Relaxed structures from a DFT study of B on C's site at the 30° Shockley partial in C (Fd-3m)

They can include metastable forms and reference structures, such as a clean host or a free molecule. Learned potentials proposed many of the starting structures, and made any amorphous part.

The defect in the dipole's cell (BC575, charge +1), relaxed in r2SCAN:
576
Lattice="13.4648 -12.3769 0.6472 12.7765 12.3769 -0.4994 0 0 10.0687" pbc="T T T"
C 15.178 3.865 -0.056
C 7.866 4.343 -0.139
C 16.618 4.388 -0.091
C 7.872 5.897 -0.142
C 16.611 5.917 -0.093
C 9.343 6.417 -0.081
C 18.056 6.433 -0.135
C 9.402 1.779 -0.021
C 13.769 1.804 -0.004
C 10.847 2.307 -0.017
C 10.816 3.848 -0.049
C 12.269 4.366 -0.042
C 12.262 5.907 -0.043
C 13.715 6.422 -0.044
C 9.366 7.968 -0.049
C 13.726 7.961 -0.024
C 10.835 8.481 -0.012
C 15.174 8.472 -0.038
C 10.881 10.026 0.045
C 15.197 10.011 0.001
C 8.114 -0.294 0.133
C 9.505 0.235 0.074
C 12.343 10.544 0.056
C 8.14 -1.855 0.203
C 18.392 -4.373 0.318
C 6.736 -3.942 0.309
C 6.734 -2.456 0.302
C 5.281 -4.428 0.372
C 19.881 -3.905 0.438
B 19.993 -2.345 0.53
C 3.853 -1.859 0.473
C 3.885 -0.281 0.566
C 2.504 0.251 0.632
C 21.46 -1.769 0.689
C 2.629 1.816 0.749
C 25.882 -0.263 0.779
C 24.461 0.265 0.817
C 4.13 2.317 0.811
C 21.528 -0.22 0.9
C 4.162 3.863 0.871
C 21.667 2.386 0.991
C 21.681 3.91 1.005
C 5.646 4.355 0.99
C 20.229 1.903 1.098
C 18.787 4.414 1.097
C 18.783 5.932 1.099
C 7.137 6.424 1.086
C 6.025 -0.438 1.204
C 18.865 -0.176 1.248
C 7.182 1.743 1.161
C 15.938 1.822 1.22
C 8.64 2.29 1.195
C 13.032 2.315 1.248
C 17.365 2.356 1.168
C 8.612 3.835 1.155
C 13.003 3.855 1.222
C 17.347 3.887 1.151
C 10.075 4.359 1.192
C 14.448 4.374 1.208
C 10.072 5.905 1.19
C 14.44 5.91 1.205
C 11.535 6.421 1.216
C 15.887 6.425 1.182
C 11.551 7.965 1.241
C 15.892 7.956 1.197
C 18.916 -1.669 1.345
C 14.562 -0.25 1.304
C 11.652 0.252 1.323
C 15.988 0.282 1.264
C 11.59 1.794 1.262
C 13.01 8.479 1.25
C 13.045 10.022 1.297
C 14.498 10.538 1.291
C 11.749 -10.543 1.393
C 13.206 -10.028 1.393
C 13.239 -8.484 1.432
C 14.703 -7.973 1.448
C 11.786 -4.376 1.443
C 13.231 -3.858 1.429
C 13.188 -2.316 1.386
C 17.557 -2.285 1.415
C 10.283 -1.816 1.41
C 14.623 -1.794 1.364
C 10.223 -0.273 1.355
C 7.345 0.201 1.353
C 20.214 0.425 1.442
C 10.35 -7.961 1.469
C 10.353 -6.428 1.477
C 14.713 -6.428 1.463
C 11.8 -5.914 1.456
C 16.178 -5.917 1.494
C 16.168 -4.366 1.476
C 8.885 -3.883 1.491
C 17.634 -3.841 1.512
C 8.858 -2.346 1.46
C 19.124 -6.457 1.636
C 7.457 -5.936 1.555
C 7.451 -4.417 1.552
C 6.009 -1.91 1.551
C 20.62 -4.4 1.744
C 4.559 -3.916 1.657
C 4.574 -2.393 1.675
C 22.101 -3.881 1.845
C 4.738 0.213 1.799
C 22.159 -2.33 1.923
C 1.785 -0.27 1.874
C 0.366 0.259 1.913
C 23.638 -1.826 1.969
C 23.743 -0.257 2.065
C 22.36 0.277 2.123
C 4.865 1.765 2.066
C 22.389 1.854 2.202
C 6.386 2.245 2.312
C 19.499 2.454 2.341
C 6.388 3.82 2.299
C 19.502 3.939 2.341
C 20.958 4.423 2.286
C 18.08 1.873 2.422
C 7.864 4.346 2.378
C 16.62 4.389 2.426
C 7.868 5.906 2.374
C 16.612 5.918 2.424
C 9.339 6.422 2.436
C 18.058 6.433 2.383
C 16.702 -0.222 2.541
C 18.084 0.338 2.461
C 9.393 1.778 2.499
C 13.771 1.805 2.513
C 10.844 2.305 2.502
C 15.205 2.329 2.484
C 10.814 3.847 2.468
C 15.179 3.866 2.461
C 12.268 4.366 2.476
C 12.262 5.907 2.474
C 13.716 6.423 2.473
C 9.356 7.975 2.465
C 13.727 7.963 2.493
C 10.829 8.483 2.506
C 15.179 8.475 2.479
C 15.21 10.016 2.517
C 13.912 -10.55 2.639
C 15.357 -2.307 2.644
C 12.45 -1.804 2.638
C 16.775 -1.769 2.613
C 12.396 -0.259 2.586
C 9.466 0.237 2.605
C 13.825 0.263 2.559
C 10.87 10.028 2.564
C 12.335 10.545 2.578
C 11.048 -10.016 2.678
C 15.386 -10.034 2.662
C 11.07 -8.477 2.709
C 15.424 -8.491 2.71
C 12.521 -7.966 2.7
C 12.527 -6.427 2.712
C 9.628 -5.919 2.748
C 13.982 -5.913 2.714
C 9.616 -4.388 2.737
C 13.967 -4.372 2.699
C 11.054 -3.866 2.703
C 15.419 -3.853 2.705
C 11.019 -2.326 2.668
C 8.117 -1.836 2.725
C 8.022 -0.302 2.661
C 16.901 -7.987 2.76
C 8.184 -6.438 2.79
C 16.914 -6.433 2.777
C 18.388 -5.922 2.85
C 18.389 -4.355 2.831
C 6.717 -3.9 2.831
C 6.701 -2.355 2.823
C 5.279 -4.42 2.89
C 19.875 -3.848 2.953
C 19.943 -2.316 3.022
C 3.888 -1.858 2.988
C 3.99 -0.301 3.071
C 2.551 0.247 3.131
C 20.256 0.425 3.14
C 21.418 -1.784 3.18
C 25.871 -0.263 3.307
C 21.571 -0.229 3.343
C 24.45 0.266 3.345
C 2.64 1.812 3.26
C 4.135 2.31 3.323
C 4.166 3.863 3.385
C 20.248 1.899 3.519
C 21.674 2.391 3.489
C 21.684 3.912 3.517
C 5.648 4.357 3.505
C 18.786 4.415 3.624
C 18.783 5.933 3.624
C 7.132 6.438 3.6
C 18.915 -1.654 3.721
C 18.928 -0.173 3.668
C 7.16 1.736 3.688
C 15.935 1.824 3.744
C 8.632 2.285 3.714
C 17.362 2.36 3.692
C 8.607 3.834 3.672
C 13.003 3.855 3.739
C 17.346 3.889 3.675
C 10.073 4.358 3.708
C 14.448 4.374 3.725
C 10.07 5.906 3.706
C 14.44 5.909 3.722
C 11.534 6.421 3.732
C 15.885 6.424 3.7
C 15.891 7.954 3.716
C 14.556 -0.248 3.83
C 11.655 0.252 3.832
C 15.979 0.283 3.792
C 11.591 1.795 3.777
C 13.032 2.316 3.765
C 11.549 7.965 3.757
C 13.01 8.479 3.766
C 13.045 10.022 3.81
C 14.501 10.538 3.804
C 11.745 -10.543 3.914
C 13.204 -10.027 3.913
C 13.229 -3.858 3.947
C 13.184 -2.316 3.906
C 17.563 -2.281 3.905
C 10.285 -1.817 3.922
C 14.616 -1.793 3.885
C 10.23 -0.272 3.862
C 7.269 0.2 3.938
C 13.238 -8.484 3.95
C 10.351 -7.959 3.985
C 14.703 -7.972 3.966
C 10.354 -6.428 3.994
C 14.713 -6.427 3.981
C 11.8 -5.914 3.974
C 16.18 -5.913 4.012
C 11.785 -4.376 3.961
C 16.169 -4.363 3.993
C 8.886 -3.884 4.003
C 17.638 -3.834 4.026
C 8.86 -2.346 3.972
C 7.457 -5.937 4.064
C 7.451 -4.418 4.06
C 19.125 -6.451 4.152
C 4.555 -3.919 4.18
C 4.564 -2.4 4.211
C 5.983 -1.906 4.161
C 20.618 -4.374 4.269
C 22.093 -3.875 4.366
C 22.123 -2.326 4.446
C 1.796 -0.271 4.38
C 4.658 0.22 4.383
C 0.376 0.259 4.419
C 23.612 -1.818 4.485
C 5.969 -0.434 4.527
C 23.691 -0.253 4.594
C 4.843 1.775 4.594
C 22.246 0.289 4.651
C 22.35 1.849 4.721
C 6.379 2.257 4.832
C 6.385 3.825 4.816
C 20.961 4.414 4.802
C 18.106 1.85 4.93
C 19.533 2.35 4.854
C 19.521 3.896 4.854
C 7.863 4.349 4.893
C 16.617 4.389 4.945
C 7.867 5.91 4.889
C 16.611 5.917 4.942
C 18.056 6.433 4.9
C 16.743 -0.226 5.041
C 18.179 0.332 4.964
C 9.402 1.779 5.013
C 13.768 1.805 5.031
C 10.847 2.308 5.017
C 15.202 2.329 5.002
C 10.816 3.848 4.984
C 15.178 3.866 4.979
C 12.269 4.367 4.992
C 12.262 5.907 4.991
C 9.339 6.423 4.951
C 13.715 6.422 4.99
C 9.358 7.974 4.982
C 13.725 7.961 5.01
C 10.829 8.483 5.02
C 15.174 8.472 4.996
C 15.197 10.011 5.035
C 16.793 -1.766 5.121
C 12.389 -0.26 5.105
C 9.505 0.235 5.108
C 13.818 0.262 5.078
C 10.866 10.027 5.077
C 12.337 10.546 5.088
C 13.917 -10.55 5.153
C 11.033 -10.023 5.196
C 15.39 -10.035 5.176
C 11.064 -8.48 5.227
C 15.426 -8.491 5.225
C 12.519 -7.969 5.218
C 12.527 -6.428 5.229
C 13.982 -5.913 5.231
C 13.968 -4.371 5.216
C 11.052 -3.865 5.22
C 15.422 -3.851 5.221
C 11.016 -2.325 5.186
C 15.364 -2.305 5.155
C 8.14 -1.855 5.238
C 12.447 -1.804 5.156
C 8.114 -0.294 5.167
C 16.902 -7.987 5.276
C 8.181 -6.437 5.307
C 16.915 -6.431 5.293
C 9.626 -5.92 5.266
C 9.613 -4.387 5.255
C 6.737 -3.942 5.343
C 6.734 -2.456 5.336
C 18.39 -5.92 5.368
C 5.282 -4.428 5.407
C 18.393 -4.351 5.355
C 19.881 -3.848 5.503
C 3.853 -1.859 5.507
C 3.885 -0.281 5.6
C 19.976 -2.34 5.694
C 21.404 -1.783 5.74
C 2.505 0.252 5.666
C 25.879 -0.263 5.812
C 2.629 1.817 5.783
C 4.13 2.318 5.845
C 21.509 -0.227 5.934
C 24.457 0.265 5.851
C 4.163 3.865 5.905
C 21.666 2.384 6.025
C 21.681 3.909 6.039
C 5.647 4.357 6.023
C 20.229 1.902 6.13
C 18.787 4.413 6.132
C 18.783 5.932 6.134
C 7.137 6.429 6.122
C 18.907 -1.663 6.213
C 6.025 -0.438 6.238
C 7.183 1.743 6.194
C 8.64 2.289 6.227
C 17.367 2.352 6.204
C 8.612 3.834 6.186
C 17.348 3.885 6.186
C 10.075 4.359 6.224
C 14.448 4.374 6.242
C 10.072 5.905 6.223
C 14.44 5.91 6.24
C 11.535 6.421 6.248
C 15.887 6.425 6.217
C 15.892 7.956 6.231
C 14.563 -0.25 6.339
C 18.873 -0.177 6.251
C 15.989 0.28 6.3
C 11.59 1.794 6.296
C 15.939 1.821 6.255
C 13.032 2.315 6.283
C 13.003 3.855 6.257
C 11.55 7.965 6.274
C 13.01 8.479 6.283
C 13.045 10.023 6.328
C 14.498 10.538 6.323
C 11.747 -10.544 6.427
C 13.206 -10.028 6.427
C 13.189 -2.316 6.422
C 17.565 -2.286 6.413
C 10.283 -1.817 6.445
C 14.625 -1.794 6.4
C 10.223 -0.273 6.389
C 7.346 0.201 6.387
C 11.652 0.252 6.358
C 13.239 -8.484 6.466
C 10.35 -7.961 6.504
C 14.703 -7.973 6.483
C 10.353 -6.429 6.512
C 14.714 -6.427 6.497
C 11.8 -5.914 6.491
C 16.18 -5.914 6.529
C 11.786 -4.376 6.478
C 16.17 -4.364 6.51
C 8.885 -3.884 6.526
C 13.231 -3.858 6.464
C 17.637 -3.835 6.545
C 8.858 -2.346 6.495
C 20.213 0.424 6.472
C 7.457 -5.937 6.589
C 7.451 -4.417 6.587
C 6.009 -1.91 6.585
C 19.126 -6.452 6.671
C 4.559 -3.916 6.692
C 4.574 -2.393 6.709
C 20.63 -4.391 6.801
C 4.738 0.213 6.833
C 22.105 -3.883 6.888
C 1.785 -0.27 6.907
C 0.366 0.259 6.946
C 22.147 -2.338 6.974
C 23.632 -1.825 7.002
C 23.74 -0.259 7.099
C 4.865 1.765 7.099
C 22.354 0.268 7.161
C 22.386 1.85 7.237
C 6.386 2.244 7.345
C 6.388 3.819 7.332
C 20.959 4.422 7.32
C 19.501 2.45 7.376
C 19.502 3.937 7.375
C 7.867 4.341 7.408
C 7.873 5.894 7.407
C 18.058 6.432 7.417
C 18.099 0.309 7.497
C 9.393 1.778 7.533
C 13.772 1.804 7.548
C 18.088 1.86 7.454
C 10.844 2.305 7.535
C 15.207 2.327 7.519
C 10.814 3.847 7.502
C 15.18 3.864 7.496
C 12.268 4.366 7.51
C 16.621 4.386 7.461
C 12.262 5.907 7.508
C 16.613 5.917 7.459
C 9.343 6.417 7.47
C 13.716 6.423 7.507
C 9.365 7.969 7.504
C 13.728 7.963 7.527
C 10.834 8.481 7.54
C 15.179 8.475 7.512
C 15.21 10.016 7.55
C 16.805 -1.771 7.65
C 12.397 -0.26 7.621
C 16.711 -0.229 7.573
C 9.466 0.237 7.639
C 13.827 0.261 7.594
C 10.879 10.027 7.596
C 12.34 10.544 7.607
C 13.912 -10.55 7.673
C 11.046 -10.018 7.711
C 15.386 -10.034 7.695
C 11.069 -8.478 7.744
C 15.425 -8.49 7.744
C 12.521 -7.967 7.734
C 12.528 -6.427 7.746
C 13.983 -5.913 7.748
C 13.969 -4.371 7.733
C 11.055 -3.866 7.737
C 15.423 -3.853 7.739
C 11.02 -2.326 7.703
C 15.372 -2.309 7.675
C 12.453 -1.804 7.673
C 8.022 -0.302 7.695
C 16.902 -7.986 7.794
C 8.184 -6.438 7.824
C 16.915 -6.432 7.811
C 9.628 -5.92 7.782
C 9.616 -4.388 7.772
C 8.117 -1.837 7.76
C 18.391 -5.922 7.886
C 5.279 -4.42 7.925
C 18.397 -4.352 7.876
C 6.717 -3.9 7.865
C 6.701 -2.355 7.858
C 19.896 -3.866 8.033
C 3.888 -1.858 8.021
C 3.99 -0.301 8.104
C 2.551 0.247 8.165
C 20.257 0.419 8.181
C 20.025 -2.372 8.278
C 21.445 -1.796 8.256
C 25.872 -0.263 8.34
C 2.64 1.811 8.294
C 21.574 -0.232 8.389
C 24.451 0.266 8.38
C 4.135 2.309 8.357
C 4.165 3.86 8.419
C 21.674 2.39 8.523
C 5.647 4.352 8.538
C 20.25 1.896 8.555
C 21.684 3.912 8.551
C 7.145 6.41 8.633
C 18.941 -0.186 8.711
C 7.16 1.735 8.722
C 8.633 2.283 8.748
C 17.367 2.35 8.727
C 8.609 3.83 8.706
C 17.348 3.884 8.709
C 10.075 4.356 8.743
C 18.787 4.413 8.659
C 10.073 5.902 8.741
C 18.783 5.932 8.658
C 15.886 6.424 8.734
C 15.89 7.954 8.75
C 18.967 -1.679 8.824
C 15.987 0.277 8.827
C 11.592 1.794 8.811
C 15.94 1.819 8.778
C 13.033 2.315 8.799
C 13.003 3.855 8.773
C 14.448 4.373 8.759
C 14.44 5.909 8.757
C 11.536 6.419 8.766
C 11.553 7.963 8.792
C 13.012 8.478 8.8
C 13.048 10.022 8.844
C 14.502 10.538 8.838
C 11.746 -10.543 8.948
C 13.204 -10.027 8.947
C 13.19 -2.317 8.94
C 17.581 -2.287 8.946
C 14.628 -1.795 8.919
C 10.23 -0.272 8.897
C 14.563 -0.251 8.864
C 11.656 0.252 8.867
C 13.238 -8.484 8.984
C 10.351 -7.96 9.02
C 14.702 -7.972 9
C 10.354 -6.428 9.029
C 14.713 -6.427 9.015
C 11.801 -5.913 9.008
C 16.18 -5.915 9.046
C 11.786 -4.376 8.995
C 16.17 -4.364 9.027
C 8.886 -3.884 9.037
C 13.231 -3.858 8.981
C 8.86 -2.346 9.006
C 10.285 -1.817 8.956
C 7.268 0.2 8.972
C 7.457 -5.937 9.099
C 7.451 -4.418 9.094
C 17.638 -3.84 9.066
C 19.126 -6.46 9.187
C 4.555 -3.919 9.214
C 4.564 -2.4 9.245
C 5.983 -1.906 9.196
C 20.635 -4.432 9.317
C 22.11 -3.887 9.408
C 1.796 -0.271 9.414
C 4.657 0.219 9.417
C 22.182 -2.326 9.497
C 23.64 -1.823 9.518
C 0.376 0.258 9.453
C 5.969 -0.434 9.561
C 23.699 -0.253 9.629
C 4.843 1.774 9.629
C 22.253 0.296 9.689
C 22.353 1.852 9.755
C 20.961 4.414 9.836
C 6.379 2.256 9.866
C 19.534 2.348 9.89
C 6.385 3.822 9.852
C 19.521 3.895 9.888
C 18.187 0.32 10.01
C 18.109 1.843 9.969
C 15.203 2.328 10.035
C 12.39 -0.261 10.139
C 16.75 -0.231 10.081
C 13.82 0.261 10.111
C 13.917 -10.55 10.187
C 11.035 -10.021 10.23
C 15.389 -10.037 10.21
C 11.017 -2.325 10.219
C 15.374 -2.307 10.193
C 12.449 -1.804 10.189
C 16.813 -1.771 10.169
C 11.065 -8.48 10.261
C 15.425 -8.493 10.259
C 12.519 -7.968 10.252
C 16.9 -7.991 10.31
C 8.181 -6.438 10.341
C 12.527 -6.427 10.263
C 16.913 -6.439 10.327
C 9.626 -5.92 10.3
C 13.983 -5.913 10.266
C 9.614 -4.387 10.289
C 13.969 -4.371 10.25
C 11.053 -3.865 10.254
C 15.424 -3.852 10.256
C 18.382 -5.932 10.401
